Relaxed structures from a DFT study of HfCl4 adsorbed on Si(111), with one OH on each top Si atom

They can include metastable forms and reference structures, such as a clean host or a free molecule. Learned potentials proposed many of the starting structures, and made any amorphous part.

A slab (Cl4H18HfO9Si54), relaxed in r2SCAN+rVV10 with the first 27 atoms held:
86
Lattice="11.531 0 0 -5.7655 9.9862 0 0 0 32" pbc="T T F"
H 1.922 1.11 5
H 5.765 1.11 5
H 9.609 1.11 5
H 0 4.439 5
H 3.844 4.439 5
H 7.687 4.439 5
H -1.922 7.768 5
H 1.922 7.768 5
H 5.765 7.768 5
Si 1.922 1.11 6.495
Si 5.766 1.11 6.495
Si 9.609 1.11 6.495
Si 0 4.438 6.495
Si 3.844 4.438 6.495
Si 7.687 4.438 6.495
Si -1.922 7.767 6.495
Si 1.922 7.767 6.495
Si 5.766 7.767 6.495
Si 0 0 7.28
Si 3.844 0 7.28
Si 7.687 0 7.28
Si -1.922 3.329 7.28
Si 1.922 3.329 7.28
Si 5.766 3.329 7.28
Si -3.844 6.657 7.28
Si 0 6.657 7.28
Si 3.844 6.657 7.28
Si -1.912 3.322 9.628
Si 1.924 3.296 9.637
Si 5.762 3.3 9.621
Si -3.84 6.681 9.595
Si -0.004 6.667 9.619
Si 3.827 6.656 9.629
Si 1.937 9.974 9.634
Si 5.745 9.983 9.646
Si 3.855 0.042 9.653
Si 5.777 5.534 10.299
Si 7.697 2.21 10.4
Si 1.903 5.516 10.377
Si -1.936 5.559 10.355
Si -3.836 8.896 10.386
Si 0.007 8.885 10.416
Si -0.001 2.209 10.462
Si 3.85 2.258 10.539
Si 3.836 8.855 10.489
Si 5.828 5.546 12.603
Si 7.719 2.208 12.742
Si 1.835 5.481 12.715
Si -1.967 5.593 12.678
Si -3.809 8.924 12.724
Si -0.009 2.192 12.836
Si -0.01 8.906 12.772
Si 3.834 8.82 12.891
Si 3.872 2.316 12.974
Si -0.145 4.437 13.531
Si 7.701 4.431 13.496
Si 3.875 4.668 13.535
Si 1.849 7.66 13.51
Si 5.853 7.719 13.457
Si -1.923 7.784 13.534
Si 1.942 1.105 13.617
Si 5.824 1.127 13.604
Si 9.594 1.08 13.616
O 7.62 4.434 15.149
O -0.574 4.627 15.119
O 4.053 5.438 15.11
O 5.98 7.284 15.075
O 1.928 0.724 15.236
H 4.891 5.991 15.151
O 1.672 7.249 15.189
O -1.86 7.734 15.192
O 5.947 0.948 15.25
O 9.536 1.198 15.264
H 8.459 4.571 15.608
H 0.856 7.572 15.605
H 6.37 1.659 15.743
H -2.273 8.471 15.658
H 9.47 0.386 15.785
H 0.04 4.283 15.788
H 5.671 7.903 15.757
H 1.969 1.464 15.856
Cl 2.04 3.765 16.317
Hf 2.824 6.068 16.827
Cl 3.858 8.302 16.953
Cl 0.866 6.54 18.024
Cl 4.295 5.31 18.453

A slab (Cl4H18HfO9Si54), relaxed in r2SCAN+rVV10 with the first 27 atoms held:
86
Lattice="11.531 0 0 -5.7655 9.9862 0 0 0 32" pbc="T T F"
H 1.922 1.11 5
H 5.765 1.11 5
H 9.609 1.11 5
H 0 4.439 5
H 3.844 4.439 5
H 7.687 4.439 5
H -1.922 7.768 5
H 1.922 7.768 5
H 5.765 7.768 5
Si 1.922 1.11 6.495
Si 5.766 1.11 6.495
Si 9.609 1.11 6.495
Si 0 4.438 6.495
Si 3.844 4.438 6.495
Si 7.687 4.438 6.495
Si -1.922 7.767 6.495
Si 1.922 7.767 6.495
Si 5.766 7.767 6.495
Si 0 0 7.28
Si 3.844 0 7.28
Si 7.687 0 7.28
Si -1.922 3.329 7.28
Si 1.922 3.329 7.28
Si 5.766 3.329 7.28
Si -3.844 6.657 7.28
Si 0 6.657 7.28
Si 3.844 6.657 7.28
Si 0.002 0.008 9.632
Si -1.91 3.334 9.619
Si 5.743 3.317 9.62
Si -0.007 6.618 9.643
Si -3.81 6.676 9.622
Si 3.839 6.674 9.628
Si 1.901 9.957 9.595
Si 3.823 0.025 9.653
Si 1.954 3.332 9.654
Si 7.687 2.199 10.293
Si 5.792 5.557 10.312
Si 0.016 2.232 10.405
Si -0.028 8.85 10.356
Si 3.83 8.902 10.4
Si -1.938 5.526 10.482
Si 1.943 5.548 10.462
Si -3.854 8.881 10.459
Si 3.856 2.231 10.555
Si 7.665 2.154 12.594
Si 5.813 5.61 12.623
Si -0.05 8.814 12.675
Si 3.784 8.942 12.745
Si 0.029 2.244 12.75
Si 1.951 5.564 12.844
Si -3.852 8.896 12.834
Si -1.955 5.503 12.879
Si 3.9 2.238 13.003
Si 7.587 4.314 13.446
Si 5.851 0.989 13.534
Si 9.597 1.201 13.499
Si 1.878 7.803 13.548
Si 5.683 7.813 13.477
Si 1.898 1.127 13.64
Si 0.025 4.428 13.605
Si 3.976 4.559 13.568
Si -1.934 7.75 13.592
O 6.238 0.697 15.119
O 9.379 1.485 15.127
O 7.209 3.872 15.092
O 5.283 7.699 15.098
O 4.438 5.054 15.199
H 4.488 6.048 15.225
O 1.79 7.775 15.199
O -1.72 7.852 15.228
O 1.645 1.005 15.27
O 0.054 4.28 15.257
H 7.803 3.162 15.41
H 1.452 8.588 15.6
H 10.149 1.409 15.702
H 6.001 7.537 15.74
H 5.67 1.091 15.802
H 0.189 5.086 15.767
H -2.393 7.443 15.79
H 2.201 1.538 15.853
Cl 4.241 2.462 16.573
Hf 5.799 4.353 16.836
Cl 7.312 6.324 16.794
Cl 7.275 2.982 18.026
Cl 4.522 5.398 18.466

A slab (Cl4H18HfO9Si54), relaxed in r2SCAN+rVV10 with the first 27 atoms held:
86
Lattice="11.531 0 0 -5.7655 9.9862 0 0 0 32" pbc="T T F"
H 1.922 1.11 5
H 5.765 1.11 5
H 9.609 1.11 5
H 0 4.439 5
H 3.844 4.439 5
H 7.687 4.439 5
H -1.922 7.768 5
H 1.922 7.768 5
H 5.765 7.768 5
Si 1.922 1.11 6.495
Si 5.766 1.11 6.495
Si 9.609 1.11 6.495
Si 0 4.438 6.495
Si 3.844 4.438 6.495
Si 7.687 4.438 6.495
Si -1.922 7.767 6.495
Si 1.922 7.767 6.495
Si 5.766 7.767 6.495
Si 0 0 7.28
Si 3.844 0 7.28
Si 7.687 0 7.28
Si -1.922 3.329 7.28
Si 1.922 3.329 7.28
Si 5.766 3.329 7.28
Si -3.844 6.657 7.28
Si 0 6.657 7.28
Si 3.844 6.657 7.28
Si 0.006 0.009 9.627
Si 3.84 0.017 9.591
Si 7.71 0.009 9.629
Si 5.787 3.332 9.637
Si 9.603 3.316 9.641
Si 0.007 6.629 9.617
Si 3.836 6.637 9.637
Si 7.677 6.651 9.63
Si 1.905 3.363 9.655
Si -0.002 8.866 10.281
Si 3.842 2.234 10.357
Si -1.926 5.541 10.398
Si 5.758 5.543 10.449
Si -3.826 8.884 10.368
Si 3.863 8.855 10.398
Si -0.004 2.218 10.452
Si 7.694 2.211 10.487
Si 1.917 5.58 10.529
Si -0.051 8.875 12.578
Si 3.813 2.247 12.68
Si -1.94 5.526 12.741
Si 3.914 8.813 12.745
Si -3.799 8.898 12.697
Si 0.008 2.211 12.827
Si 5.747 5.524 12.816
Si 7.692 2.186 12.886
Si 1.89 5.621 12.957
Si 5.688 1.062 13.433
Si 1.961 1.103 13.544
Si -1.911 7.746 13.484
Si 5.895 7.757 13.542
Si 1.876 7.962 13.528
Si 9.641 1.003 13.559
Si -0.05 4.434 13.611
Si 3.815 4.397 13.596
Si 7.684 4.436 13.591
O 5.571 0.611 15.053
O -1.822 7.641 15.14
O 6.328 7.892 15.132
O 1.655 8.688 15.118
H 0.862 9.306 15.126
O 9.71 0.614 15.238
O 2.075 1.05 15.197
O 3.809 3.955 15.2
O 7.721 4.451 15.248
O -0.156 4.275 15.261
H 2.442 1.842 15.608
H -2.113 8.413 15.64
H 5.896 1.216 15.742
H 7.735 5.319 15.665
H 10.205 1.24 15.787
H 3.761 4.674 15.844
H -0.441 5.044 15.767
H 5.661 7.633 15.788
Cl 3.688 6.949 16.148
Hf 2.853 9.196 16.879
Cl 7.542 1.335 17.218
Cl 4.855 9.63 18.012
Cl 1.493 8.183 18.464

A slab (Cl4H18HfO9Si54), relaxed in r2SCAN+rVV10 with the first 27 atoms held:
86
Lattice="11.531 0 0 -5.7655 9.9862 0 0 0 32" pbc="T T F"
H 1.922 1.11 5
H 5.765 1.11 5
H 9.609 1.11 5
H 0 4.439 5
H 3.844 4.439 5
H 7.687 4.439 5
H -1.922 7.768 5
H 1.922 7.768 5
H 5.765 7.768 5
Si 1.922 1.11 6.495
Si 5.766 1.11 6.495
Si 9.609 1.11 6.495
Si 0 4.438 6.495
Si 3.844 4.438 6.495
Si 7.687 4.438 6.495
Si -1.922 7.767 6.495
Si 1.922 7.767 6.495
Si 5.766 7.767 6.495
Si 0 0 7.28
Si 3.844 0 7.28
Si 7.687 0 7.28
Si -1.922 3.329 7.28
Si 1.922 3.329 7.28
Si 5.766 3.329 7.28
Si -3.844 6.657 7.28
Si 0 6.657 7.28
Si 3.844 6.657 7.28
Si 7.675 0.029 9.643
Si 11.527 0.004 9.617
Si 1.925 3.331 9.625
Si 9.596 3.303 9.633
Si 3.845 6.643 9.632
Si 0.018 6.651 9.617
Si 7.674 6.662 9.627
Si -1.919 9.985 9.615
Si 5.79 3.335 9.652
Si -1.918 5.537 10.333
Si 0.005 2.22 10.407
Si 3.855 2.22 10.379
Si 1.927 5.54 10.442
Si -3.845 8.887 10.39
Si -0.002 8.866 10.394
Si 3.83 8.873 10.359
Si 7.69 2.233 10.55
Si 5.768 5.551 10.468
Si 3.866 2.2 12.711
Si -1.887 5.528 12.651
Si 0.001 8.844 12.738
Si 3.814 8.85 12.683
Si -3.858 8.887 12.732
Si 0.021 2.203 12.756
Si 1.932 5.521 12.81
Si 5.761 5.565 12.855
Si 7.708 2.22 12.996
Si -1.95 7.726 13.442
Si 1.958 1.109 13.532
Si -0.014 4.409 13.541
Si 1.919 7.747 13.542
Si 5.738 7.822 13.537
Si 5.724 1.042 13.572
Si 9.684 1.025 13.561
Si 3.852 4.373 13.571
Si 7.747 4.533 13.598
O -2.078 7.392 15.088
O 9.911 0.641 15.173
O 5.51 0.71 15.187
O 2.002 1.035 15.19
O 3.823 4.072 15.207
O -0.14 4.262 15.192
O 1.919 7.681 15.201
O 5.702 7.934 15.188
O 7.986 4.985 15.276
H -3.065 5.853 15.288
H 5.343 8.769 15.52
H 2.278 1.845 15.635
H -0.239 5.063 15.719
H -2.17 8.131 15.701
H 1.866 8.52 15.67
H 5.651 1.428 15.814
H 9.944 1.374 15.799
H 4.059 4.786 15.814
Cl 7.713 2.299 16.632
Cl 5.644 5.661 17.401
Hf 7.666 4.508 17.472
Cl -1.928 5.789 17.782
Cl 7.508 3.799 19.682
